Relaxed surfaces of GdTiO3 (Pnma)

Miller indices refer to the conventional cell with roughly a = 5.7 Å, b = 7.7 Å, c = 5.4 Å. A slab's termination, or an adsorbate's site, needn't be the most stable one. Unless it was free, the lattice is the bulk crystal's, which may come from another functional.

A (100) slab (8 Gd, 24 O and 8 Ti atoms, net moment 48 μB), relaxed in r2SCAN+rVV10:
40
Lattice="5.3526 0 0 0 7.6261 0 0 0 26.1604" pbc="T T F"
O 1.761 3.991 7.903
O 1.761 7.448 7.903
Gd 2.669 1.907 8.489
O 4.803 5.72 8.468
Ti 0.148 3.93 8.787
Ti 0.148 7.509 8.787
O 0.507 1.907 9.005
Gd 2.671 5.72 9.119
O 3.717 0.396 9.914
O 3.717 3.417 9.914
O 0.954 4.194 10.58
O 0.954 7.245 10.58
Gd 5.169 1.907 11.207
O 3.236 5.72 11.407
Ti 2.647 3.82 11.643
Ti 2.647 7.619 11.643
O 2.058 1.907 11.798
Gd 0.073 5.72 12.099
O 4.267 0.395 12.78
O 4.267 3.418 12.78
O 1.591 4.208 13.38
O 1.591 7.232 13.38
Gd 2.749 1.907 14.062
O 4.735 5.72 14.362
Ti 5.323 0.007 14.518
Ti 5.323 3.806 14.518
O 0.56 1.907 14.753
Gd 2.493 5.72 14.953
O 3.63 0.381 15.581
O 3.63 3.432 15.581
O 1.04 4.209 16.246
O 1.04 7.231 16.246
Gd 5.347 1.907 17.042
O 3.183 5.72 17.155
Ti 2.824 0.117 17.373
Ti 2.824 3.696 17.373
O 2.127 1.907 17.693
Gd 5.345 5.72 17.671
O 4.438 0.178 18.258
O 4.438 3.635 18.258

A (001) slab (8 Gd, 24 O and 8 Ti atoms, net moment 48 μB), relaxed in r2SCAN+rVV10:
40
Lattice="5.7027 0 0 0 7.6261 0 0 0 25.4806" pbc="T T F"
O 4.799 0.106 7.874
O 4.799 3.707 7.874
O 2.716 5.72 8.228
Gd 0.37 5.72 8.303
Gd 0.383 1.907 8.634
Ti 3.158 3.864 8.684
Ti 3.158 7.575 8.684
O 2.689 1.907 9.028
O 1.065 4.202 9.814
O 1.065 7.237 9.814
O 3.764 4.106 10.481
O 3.764 7.333 10.481
O 5.423 1.907 10.735
Gd 2.319 5.72 11.288
Ti 5.587 0 11.401
Gd 3.124 1.907 11.433
Ti 5.587 3.813 11.401
O 0.059 5.72 11.994
O 1.597 0.443 12.473
O 1.597 3.37 12.473
O 4.448 0.443 13.008
O 4.448 3.37 13.008
O 2.911 5.72 13.486
Gd 0.273 1.907 14.048
Ti 2.735 0 14.079
Ti 2.735 3.813 14.079
Gd 5.171 5.72 14.192
O 2.572 1.907 14.746
O 0.913 4.106 15
O 0.913 7.333 15
O 3.917 4.202 15.666
O 3.917 7.237 15.666
O 5.541 1.907 16.453
Gd 3.235 1.907 16.847
Ti 0.307 3.864 16.796
Ti 0.307 7.575 16.796
Gd 3.221 5.72 17.177
O 5.567 5.72 17.253
O 1.947 0.106 17.606
O 1.947 3.707 17.606

A (121) slab (16 Gd, 48 O and 16 Ti atoms, net moment 96 μB), relaxed in r2SCAN+rVV10:
80
Lattice="7.8212 0 0 -0.4948 10.9125 0 0 0 25.8604" pbc="T T F"
O 7.18 9.168 7.781
O 3.816 1.693 7.901
O 7.629 3.543 7.931
O 4.076 7.094 7.99
O 2.04 5.165 8.253
Gd 1.957 2.789 8.62
Ti -0.409 10.651 8.733
Ti 4.059 0.08 8.826
Gd 5.654 2.84 8.755
Ti 0.137 5.158 8.82
Ti 3.825 5.459 8.814
O 6.129 0.522 8.909
O 1.827 10.249 8.919
Gd 5.95 7.851 9.052
Gd 2.24 8.036 9.07
O 5.869 5.295 9.314
O 0.291 7.008 9.697
O 0.8 1.435 9.971
O 3.584 3.675 9.969
O 4.257 9.157 9.954
O 0.526 4.258 10.531
O 3.381 6.434 10.479
O 7.316 9.702 10.504
O 3.907 0.801 10.655
O 6.085 2.605 10.975
Gd 6.003 0.058 11.325
Gd 1.416 10.871 11.4
O 5.902 7.397 11.542
Ti 0.007 7.949 11.519
O 1.942 8.566 11.498
Ti 0.243 2.531 11.553
Ti 4.153 2.549 11.602
Ti 3.945 8 11.581
Gd 6.333 5.117 11.653
Gd 2.307 4.988 11.851
O 2.21 2.518 12.173
O 7.746 0.864 12.64
O 4.422 4.269 12.588
O 0.536 6.302 12.611
O 4.483 9.529 12.75
O 7.496 3.667 13.111
O 4.728 1.421 13.22
O 3.622 6.894 13.249
O -0.264 8.928 13.272
O 1.948 10.679 13.688
Gd 1.851 8.209 14.009
Gd 5.647 8.08 14.207
Ti 0.213 5.197 14.279
Ti 4.151 5.247 14.342
O 6.077 5.799 14.318
Ti 0.005 10.647 14.258
Ti 3.915 10.665 14.307
O 2.216 4.631 14.363
Gd 6.471 2.227 14.535
Gd 2.742 2.325 14.46
O 5.894 10.592 14.885
O 0.746 1.483 15.206
O 3.632 8.939 15.329
O 4.663 3.494 15.356
O 0.777 6.763 15.381
O 3.853 0.849 15.889
O -0.099 4.04 15.907
O 0.574 9.522 15.892
O 3.867 6.189 16.164
O 6.11 7.901 16.546
Gd 1.918 5.161 16.79
Gd 6.029 5.346 16.809
O 2.331 2.947 16.941
O 6.345 1.762 16.952
Ti 0.594 2.205 17.034
Ti 0.333 7.738 17.046
Ti 4.021 8.039 17.041
Ti 4.567 2.546 17.128
Gd 6.326 10.356 17.105
Gd 2.201 10.408 17.24
O 2.118 8.032 17.608
O 0.082 6.103 17.87
O 4.35 9.653 17.929
O 0.837 0.591 17.96
O 4.799 4.029 18.079

A (010) slab (8 Gd, 24 O and 8 Ti atoms, net moment 49.6 μB), relaxed in r2SCAN+rVV10 with the first 14 atoms held:
40
Lattice="5.3526 0 0 0 5.7027 0 0 0 29.1318" pbc="T T F"
Ti 0 0 11.909
Ti 2.676 2.851 11.909
O 1.036 1.738 12.315
O 1.64 4.589 12.315
Gd 2.561 0.417 13.816
O 3.275 2.662 13.816
Gd 0.116 3.268 13.816
O 4.754 5.514 13.816
O 1.036 1.738 15.316
O 1.64 4.589 15.316
Ti 0 0 15.722
Ti 2.676 2.851 15.722
O 3.712 1.113 16.128
O 4.317 3.965 16.128
O 1.056 1.603 7.874
O 1.62 4.455 7.874
Ti 2.513 2.762 8.154
Ti 0.163 5.613 8.154
O 3.795 1.258 8.524
O 4.234 4.109 8.524
Gd 5.208 2.497 9.902
Gd 2.821 5.348 9.902
O 0.521 0.144 10.036
O 2.155 2.996 10.036
O 3.717 1.143 11.517
O 4.312 3.994 11.517
O 0.596 0.192 17.645
Gd 5.236 2.431 17.608
O 2.08 3.043 17.645
Gd 2.793 5.282 17.608
O 3.679 1.103 19.128
O 4.35 3.955 19.128
Ti 0.013 0.031 19.556
Ti 2.663 2.882 19.556
O 1.005 1.78 19.989
O 1.671 4.632 19.989
Gd 2.688 0.5 21.327
Gd 5.341 3.351 21.327
O 3.285 2.653 21.422
O 4.744 5.504 21.422

A (101) slab (12 Gd, 36 O and 12 Ti atoms, net moment 75.3 μB), relaxed in r2SCAN+rVV10 with the first 20 atoms held:
60
Lattice="7.6261 0 0 0 7.8212 0 0 0 26.0723" pbc="T T F"
O 1.907 2.897 11.593
O 4.219 1.234 11.724
O 7.22 1.234 11.724
O 5.72 6.531 11.852
Ti 0 3.168 12.159
Ti 3.813 3.168 12.159
Ti 0 7.079 12.159
Ti 3.813 7.079 12.159
O 1.907 7.627 12.466
O 0.406 5.103 12.593
O 3.407 5.103 12.593
O 5.72 3.44 12.725
Gd 5.72 1.314 13.741
Gd 5.72 5.383 13.909
O 0.406 2.61 14.104
O 3.407 2.61 14.104
O 4.219 7.39 14.117
O 7.22 7.39 14.117
Gd 1.907 4.617 14.311
Gd 1.907 0.865 14.48
O 1.907 7.19 7.994
O 5.72 3.053 8.129
O 4.05 5.29 8.092
O 7.389 5.29 8.092
Ti 3.822 3.363 8.376
Ti 7.617 3.363 8.376
Ti 0.09 7.13 8.36
Ti 3.723 7.13 8.36
O 1.907 3.489 8.632
O 0.145 1.318 8.744
O 3.668 1.318 8.744
O 5.72 7.372 8.683
Gd 5.72 5.345 9.808
Gd 5.72 1.485 9.891
Gd 1.907 1.044 10.229
O 0.412 6.774 10.239
O 3.401 6.774 10.239
O 4.158 3.673 10.272
O 7.281 3.673 10.272
Gd 1.907 4.961 10.447
O 1.907 6.59 15.523
O 4.258 4.904 15.637
O 7.181 4.904 15.637
O 5.72 2.351 15.753
Ti 3.834 2.936 16.07
Ti 7.605 2.936 16.07
Ti 3.85 6.83 16.08
Ti 7.589 6.83 16.08
O 1.907 3.486 16.352
O 0.416 0.951 16.558
O 3.397 0.951 16.558
O 5.72 7.176 16.737
Gd 5.72 5.038 17.694
Gd 5.72 1.44 17.815
O 4.242 3.31 17.973
O 7.197 3.31 17.973
O 0.468 6.157 18.006
O 3.345 6.157 18.006
Gd 1.907 0.097 18.099
Gd 1.907 4.431 18.284

A (301) slab (24 Gd, 72 O and 24 Ti atoms, net moment 147.9 μB), relaxed in r2SCAN+rVV10 with the first 47 atoms held:
120
Lattice="7.6261 0 0 0 17.0404 0 0 0 26.4763" pbc="T T F"
O 0.406 0.01 11.314
O 3.407 0.01 11.314
Gd 1.907 4.059 11.35
Gd 1.907 12.362 11.273
O 1.907 14.631 11.436
O 4.219 2.741 11.621
O 7.22 2.741 11.621
O 5.72 5.984 11.792
Ti 0 6.612 11.814
Ti 3.813 6.612 11.814
O 1.907 7.239 11.837
Ti 0 15.132 11.814
Ti 3.813 15.132 11.814
O 0.406 10.482 12.008
O 3.407 10.482 12.008
O 5.72 15.633 12.193
Gd 5.72 9.164 12.279
O 4.219 13.214 12.314
O 7.22 13.214 12.314
Gd 5.72 0.862 12.356
Gd 1.907 0.365 13.064
O 0.406 5.054 13.106
O 3.407 5.054 13.106
Gd 1.907 9.103 13.141
O 1.907 2.635 13.227
O 4.219 7.785 13.412
O 7.22 7.785 13.412
Ti 0 3.136 13.606
Ti 3.813 3.136 13.606
O 5.72 11.028 13.584
Ti 0 11.656 13.606
Ti 3.813 11.656 13.606
O 1.907 12.283 13.628
O 0.406 15.526 13.799
O 3.407 15.526 13.799
O 5.72 3.636 13.984
O 4.219 1.217 14.106
O 7.22 1.217 14.106
Gd 5.72 5.906 14.148
Gd 5.72 14.208 14.07
Gd 1.907 5.409 14.855
O 0.406 10.098 14.897
O 3.407 10.098 14.897
Gd 1.907 14.147 14.933
O 1.907 7.679 15.018
O 4.219 12.829 15.204
O 7.22 12.829 15.204
O 1.907 4.485 7.547
Gd 1.907 2.273 7.945
O 0.21 6.911 8.031
O 3.603 6.911 8.031
O 5.72 13.68 7.993
O 1.907 14.208 8.1
Ti 0.165 5.077 8.316
Ti 3.648 5.077 8.316
Ti 0.067 13.585 8.315
Ti 3.746 13.585 8.315
O 0.344 0.361 8.472
O 3.469 0.361 8.472
O 5.72 5.311 8.5
Gd 5.72 16.199 8.741
O 3.957 3.158 8.819
O 7.482 3.158 8.819
Gd 5.72 7.555 8.84
Gd 1.907 7.487 9.449
Gd 1.907 16.079 9.528
O 1.907 9.729 9.58
O 0.201 12.125 9.58
O 3.612 12.125 9.58
O 4.188 14.854 9.814
O 7.251 14.854 9.814
O 5.72 0.946 10.02
Ti 3.824 1.551 10.024
Ti 7.615 1.551 10.024
Ti 0.031 10.2 10.038
Ti 3.782 10.2 10.038
O 1.907 2.052 10.149
O 0.389 5.41 10.247
O 3.424 5.41 10.247
Gd 5.72 4.089 10.419
O 5.72 10.635 10.46
Gd 5.72 12.901 10.528
O 4.223 8.212 10.55
O 7.216 8.212 10.55
O 5.72 16.175 15.255
O 1.907 0.308 15.41
Ti 0.017 16.723 15.409
Ti 3.796 16.723 15.409
Ti 0.037 8.183 15.461
Ti 3.776 8.183 15.461
O 0.401 3.503 15.624
O 3.412 3.503 15.624
O 4.087 6.191 15.742
O 7.352 6.191 15.742
Gd 5.72 2.232 15.912
O 5.72 8.529 15.898
Gd 5.72 10.839 15.993
Gd 1.907 2.176 16.621
O 0.199 15.108 16.58
O 3.614 15.108 16.58
Gd 1.907 10.524 16.771
O 4.21 0.832 16.922
O 7.23 0.832 16.922
O 1.907 12.907 16.908
Ti 3.915 13.19 17.081
Ti 7.524 13.19 17.081
Ti 3.995 4.91 17.226
Ti 7.444 4.91 17.226
O 1.907 5.236 17.202
O 5.72 4.062 17.274
O 0.489 8.547 17.268
O 3.324 8.547 17.268
O 4.039 11.389 17.442
O 7.4 11.389 17.442
Gd 5.72 16.001 17.454
O 5.72 13.767 17.738
Gd 5.72 7.54 18.042
Gd 1.907 7.107 18.323
O 4.049 6.161 18.606
O 7.39 6.161 18.606
